Relaxed structures: KPtO6I

In KPtO6I, one O atom in 18 was replaced by N, F or S. All runs used one cell of 27 atoms, in which the atoms and the lattice relaxed.

N substituting for O in KPtO6I (P312), 1 in 18, spin-polarized, relaxed in HSE06:
27
Lattice="2.6113 -4.473 -6.1073 -5.1355 -0.0001 -6.0689 2.6192 4.4865 -6.1141" pbc="T T T"
O -0.8 -1.663 -14.192
O -0.935 1.638 -14.189
N 1.986 -0.033 -14.133
K -0.022 0.027 -12.143
O -1.545 -2.865 -10.168
O 0.941 -1.679 -10.208
O -1.872 0.072 -10.187
O 3.334 0.071 -10.217
O 1.102 1.622 -10.248
O -1.638 2.776 -10.21
Pt 2.643 -1.474 -9.162
I 2.627 1.504 -9.188
I 0.057 -2.959 -9.14
Pt -2.544 -1.486 -9.125
I -2.536 1.493 -9.131
Pt 0.026 3.019 -9.14
O 1.633 -2.834 -8.088
O -0.839 -1.65 -8.092
O -3.212 0.08 -8.07
O 1.966 0.087 -8.114
O -0.966 1.625 -8.09
O 1.742 2.797 -8.114
K -5.118 -0.009 -6.07
K 0.031 0.004 -6.097
O 0.912 -1.683 -4.113
O -1.906 0.068 -4.101
O 1.03 1.625 -4.11

N substituting for O in KPtO6I (P312), 1 in 18, spin-polarized, relaxed in PBEsol:
27
Lattice="2.6201 -4.5058 -6.031 -5.1599 -0.0035 -5.9938 2.6347 4.524 -6.0384" pbc="T T T"
O -0.811 -1.645 -14.003
O -0.916 1.657 -13.984
N 2.017 -0.057 -13.922
K -0.002 0.024 -11.996
O 1.088 1.65 -10.154
O -1.585 -2.885 -10.057
O 0.953 -1.679 -10.101
O -1.874 0.044 -10.085
O 3.349 0.057 -10.13
O -1.608 2.794 -10.13
Pt 2.653 -1.478 -9.054
I 2.636 1.519 -9.08
I 0.055 -2.99 -9.007
Pt -2.562 -1.5 -9.007
I -2.55 1.496 -9.018
Pt 0.018 3.051 -9.024
O 1.677 -2.837 -7.956
O -0.868 -1.647 -7.953
O 1.963 0.071 -7.994
O -0.951 1.647 -7.958
O 1.738 2.829 -7.981
O -3.239 0.06 -7.937
K -5.153 -0.005 -5.996
K 0.025 0.003 -6.02
O 0.925 -1.678 -4.09
O -1.916 0.041 -4.084
O 1.011 1.647 -4.092

N substituting for O in KPtO6I (P312), 1 in 18, spin-polarized, relaxed in r2SCAN:
27
Lattice="2.6242 -4.496 -6.0524 -5.1506 -0.0018 -6.0087 2.6364 4.5135 -6.0602" pbc="T T T"
O -0.786 -1.658 -14.045
N 2.012 -0.042 -13.978
O -0.919 1.646 -14.036
K -0.017 0.029 -12.031
O 1.109 1.632 -10.177
O -1.557 -2.885 -10.087
O 0.949 -1.682 -10.134
O -1.869 0.066 -10.111
O 3.359 0.072 -10.15
O -1.63 2.788 -10.143
Pt 2.661 -1.476 -9.082
I 2.643 1.515 -9.109
Pt 0.03 3.042 -9.053
I 0.065 -2.975 -9.049
Pt -2.55 -1.495 -9.036
I -2.538 1.498 -9.045
O 1.66 -2.845 -7.992
O -0.838 -1.65 -7.993
O -3.224 0.079 -7.97
O 1.974 0.088 -8.023
O -0.955 1.632 -7.994
O 1.76 2.819 -8.019
K -5.136 -0.01 -6.011
K 0.037 0.006 -6.04
O 0.915 -1.685 -4.096
O -1.908 0.06 -4.085
O 1.03 1.633 -4.095

N substituting for O in KPtO6I (P312), 1 in 18, spin-polarized, relaxed in r2SCAN+D3(BJ)-ATM:
27
Lattice="2.62 -4.4901 -5.988 -5.1425 -0.0024 -5.9442 2.6323 4.5065 -5.9949" pbc="T T T"
O -0.784 -1.657 -13.884
O -0.918 1.641 -13.874
N 2.01 -0.042 -13.816
K -0.018 0.027 -11.904
O 3.355 0.072 -10.053
O 1.106 1.629 -10.08
O -1.555 -2.882 -9.989
O 0.947 -1.68 -10.037
O -1.866 0.065 -10.013
O -1.627 2.783 -10.046
I 0.065 -2.972 -8.952
Pt 2.656 -1.475 -8.985
I 2.639 1.512 -9.012
Pt 0.031 3.036 -8.956
Pt -2.546 -1.493 -8.939
I -2.534 1.495 -8.947
O 1.658 -2.842 -7.895
O -0.836 -1.648 -7.896
O -3.22 0.079 -7.872
O 1.97 0.087 -7.927
O -0.953 1.628 -7.897
O 1.758 2.814 -7.922
K 0.038 0.007 -5.976
K -5.127 -0.011 -5.946
O 0.913 -1.683 -4.064
O -1.904 0.06 -4.052
O 1.028 1.63 -4.062

F substituting for O in KPtO6I (P312), 1 in 18, spin-polarized, relaxed in HSE06:
27
Lattice="2.6022 -4.5155 -6.0605 -5.1442 -0.0284 -6.0123 2.6747 4.5839 -6.0807" pbc="T T T"
O -0.757 -1.674 -14.099
O -0.854 1.71 -14.088
F 1.793 -0.319 -13.858
K -0.032 0.03 -12.059
O -1.92 0.064 -10.17
O 3.35 0.163 -10.195
O 1.128 1.741 -10.18
O -1.527 -2.838 -10.112
O 0.968 -1.703 -10.15
O -1.599 2.775 -10.136
Pt -2.549 -1.479 -9.075
Pt 2.697 -1.422 -9.118
I -2.527 1.496 -9.091
I 2.711 1.577 -9.116
Pt 0.069 2.953 -9.055
I 0.092 -2.928 -9.04
O -0.863 -1.509 -8.051
O 2.045 0.146 -8.061
O -0.919 1.528 -8.084
O 1.763 -2.762 -8.014
O -3.237 0.098 -8.036
O 1.773 2.816 -8.022
K -5.085 -0.012 -6.002
K 0.049 0.028 -6.018
O 0.893 -1.7 -4.094
O 1.054 1.707 -4.123
O -1.933 0.004 -3.96

F substituting for O in KPtO6I (P312), 1 in 18, spin-polarized, relaxed in PBEsol:
27
Lattice="2.6211 -4.5423 -5.9796 -5.1839 -0.028 -5.9334 2.6919 4.6083 -5.9984" pbc="T T T"
O -0.771 -1.656 -13.889
O -0.844 1.732 -13.86
F 1.784 -0.319 -13.69
K -0.027 0.015 -11.884
O -1.943 0.039 -10.073
O 3.369 0.133 -10.088
O 1.118 1.759 -10.087
O -1.595 2.8 -10.05
O -1.56 -2.864 -9.976
O 0.982 -1.706 -10.017
Pt -2.569 -1.488 -8.95
Pt 2.715 -1.431 -8.987
I -2.549 1.507 -8.977
I 2.731 1.583 -8.991
Pt 0.067 2.967 -8.958
I 0.093 -2.96 -8.881
O -0.901 1.538 -7.965
O 1.818 -2.783 -7.869
O -0.897 -1.484 -7.915
O -3.275 0.076 -7.907
O 2.051 0.124 -7.916
O 1.758 2.856 -7.898
K -5.113 -0.005 -5.915
K 0.028 0.032 -5.924
O 0.932 -1.709 -4.078
O 1.034 1.726 -4.095
O -1.943 -0.016 -3.94

F substituting for O in KPtO6I (P312), 1 in 18, spin-polarized, relaxed in r2SCAN:
27
Lattice="2.615 -4.5345 -6.0004 -5.168 -0.0295 -5.9512 2.6908 4.6062 -6.0214" pbc="T T T"
O -0.753 -1.667 -13.938
O -0.848 1.72 -13.921
F 1.785 -0.325 -13.718
K -0.025 0.031 -11.932
O 0.971 -1.711 -10.059
O -1.931 0.06 -10.095
O 3.371 0.161 -10.116
O 1.134 1.75 -10.11
O -1.604 2.79 -10.068
O -1.541 -2.861 -10.016
Pt -2.559 -1.485 -8.981
Pt 2.712 -1.424 -9.022
I -2.538 1.504 -9.002
I 2.73 1.587 -9.026
Pt 0.072 2.966 -8.979
I 0.096 -2.949 -8.932
O -0.871 -1.496 -7.951
O 2.051 0.15 -7.956
O -0.911 1.53 -7.993
O 1.792 -2.775 -7.904
O -3.257 0.097 -7.935
O 1.782 2.846 -7.931
K 0.05 0.036 -5.954
K -5.103 -0.018 -5.938
O 0.905 -1.707 -4.078
O 1.05 1.714 -4.1
O -1.936 -0.003 -3.947

F substituting for O in KPtO6I (P312), 1 in 18, spin-polarized, relaxed in r2SCAN+D3(BJ)-ATM:
27
Lattice="2.6121 -4.5285 -5.933 -5.1594 -0.0302 -5.8826 2.6877 4.5985 -5.9527" pbc="T T T"
O -0.748 -1.666 -13.77
O -0.844 1.715 -13.75
F 1.785 -0.325 -13.55
K -0.024 0.032 -11.794
O 0.97 -1.71 -9.956
O -1.929 0.058 -9.992
O 3.367 0.159 -10.013
O 1.135 1.746 -10.007
O -1.6 2.784 -9.966
O -1.538 -2.86 -9.912
Pt -2.554 -1.485 -8.879
Pt 2.708 -1.423 -8.92
I -2.533 1.501 -8.901
I 2.727 1.583 -8.923
Pt 0.074 2.961 -8.877
I 0.097 -2.948 -8.828
O 2.048 0.148 -7.853
O -0.908 1.526 -7.893
O 1.79 -2.773 -7.802
O -0.867 -1.496 -7.849
O -3.251 0.096 -7.834
O 1.78 2.84 -7.827
K -5.095 -0.02 -5.87
K 0.051 0.035 -5.884
O 1.049 1.714 -4.067
O 0.904 -1.705 -4.043
O -1.93 -0.002 -3.913

S substituting for O in KPtO6I (P312), 1 in 18, relaxed in HSE06:
27
Lattice="2.8641 -4.5222 -6.302 -4.8819 -0.007 -5.9255 2.8907 4.555 -6.3153" pbc="T T T"
O -0.095 -1.707 -14.368
O -0.202 1.68 -14.398
S 2.629 -0.011 -14.026
K 0.1 0.032 -12.232
O 3.725 0.099 -10.528
O 1.486 1.672 -10.478
O 1.32 -1.698 -10.415
O -1.153 -2.842 -10.26
O -1.572 0.077 -10.271
O -1.283 2.79 -10.236
I 3.064 1.527 -9.471
Pt 3.065 -1.458 -9.441
I 0.474 -2.94 -9.264
Pt -2.144 -1.488 -9.169
I -2.149 1.496 -9.16
Pt 0.448 2.978 -9.243
O 2.452 0.108 -8.363
O 2.119 -2.79 -8.32
O 2.218 2.786 -8.333
O -0.378 -1.571 -8.241
O -0.503 1.541 -8.221
O -2.786 0.074 -8.079
K 0.172 -0.008 -6.12
K -4.85 -0.027 -5.935
O 1.018 -1.71 -4.221
O 1.129 1.662 -4.219
O -1.838 0.057 -3.97

S substituting for O in KPtO6I (P312), 1 in 18, relaxed in PBEsol:
27
Lattice="2.8823 -4.5504 -6.2216 -4.904 -0.0074 -5.8456 2.9122 4.5881 -6.2367" pbc="T T T"
O -0.097 -1.691 -14.151
O -0.161 1.693 -14.19
S 2.658 -0.027 -13.813
K 0.118 0.041 -12.074
O 3.75 0.078 -10.429
O 1.479 1.699 -10.375
O 1.351 -1.688 -10.311
O -1.18 -2.853 -10.158
O -1.578 0.056 -10.17
O -1.263 2.823 -10.134
I 3.086 1.539 -9.352
Pt 3.087 -1.462 -9.319
I 0.481 -2.959 -9.142
Pt -2.152 -1.498 -9.05
Pt 0.459 3.002 -9.121
I -2.153 1.506 -9.038
O 2.159 -2.803 -8.185
O 2.46 0.092 -8.226
O 2.229 2.822 -8.193
O -0.394 -1.559 -8.109
O -0.467 1.549 -8.093
O -2.802 0.05 -7.94
K 0.168 -0.006 -6.031
K -4.877 -0.025 -5.854
O 1.036 -1.707 -4.198
O 1.115 1.684 -4.191
O -1.841 0.029 -3.949

S substituting for O in KPtO6I (P312), 1 in 18, relaxed in r2SCAN:
27
Lattice="2.8759 -4.5463 -6.2366 -4.8975 -0.0073 -5.8617 2.9057 4.5841 -6.2518" pbc="T T T"
O -0.089 -1.707 -14.191
O -0.187 1.689 -14.227
S 2.651 -0.014 -13.849
K 0.097 0.033 -12.112
O 3.751 0.1 -10.442
O 1.489 1.683 -10.394
O 1.33 -1.7 -10.334
O -1.164 -2.857 -10.176
O -1.579 0.075 -10.185
O -1.284 2.811 -10.151
I 3.078 1.538 -9.376
Pt 3.08 -1.459 -9.342
I 0.479 -2.954 -9.168
Pt -2.151 -1.496 -9.071
I -2.154 1.504 -9.061
Pt 0.453 3.001 -9.144
O 2.455 0.111 -8.254
O 2.139 -2.804 -8.213
O 2.235 2.811 -8.225
O -0.375 -1.566 -8.138
O -0.489 1.543 -8.119
O -2.799 0.071 -7.966
K 0.179 -0.004 -6.055
K -4.854 -0.029 -5.874
O 1.019 -1.714 -4.199
O 1.126 1.673 -4.193
O -1.839 0.049 -3.952

S substituting for O in KPtO6I (P312), 1 in 18, relaxed in r2SCAN+D3(BJ)-ATM:
27
Lattice="2.8642 -4.5418 -6.1661 -4.8937 -0.0084 -5.802 2.894 4.5774 -6.1796" pbc="T T T"
O -0.204 1.682 -14.059
O -0.106 -1.707 -14.021
S 2.633 -0.016 -13.677
K 0.087 0.031 -11.979
O 3.738 0.098 -10.334
O 1.477 1.678 -10.293
O 1.319 -1.699 -10.232
O -1.172 -2.855 -10.077
O -1.589 0.074 -10.084
O -1.293 2.806 -10.051
I 3.062 1.534 -9.271
Pt 3.064 -1.458 -9.236
I 0.468 -2.953 -9.069
Pt -2.157 -1.495 -8.972
I -2.161 1.501 -8.96
Pt 0.443 2.996 -9.044
O 2.124 -2.803 -8.11
O 2.435 0.109 -8.149
O 2.22 2.807 -8.123
O -0.383 -1.566 -8.039
O -0.497 1.54 -8.021
O -2.807 0.069 -7.866
K 0.19 -0.004 -5.993
K -4.841 -0.029 -5.819
O 1.014 -1.713 -4.163
O 1.12 1.671 -4.155
O -1.837 0.049 -3.924
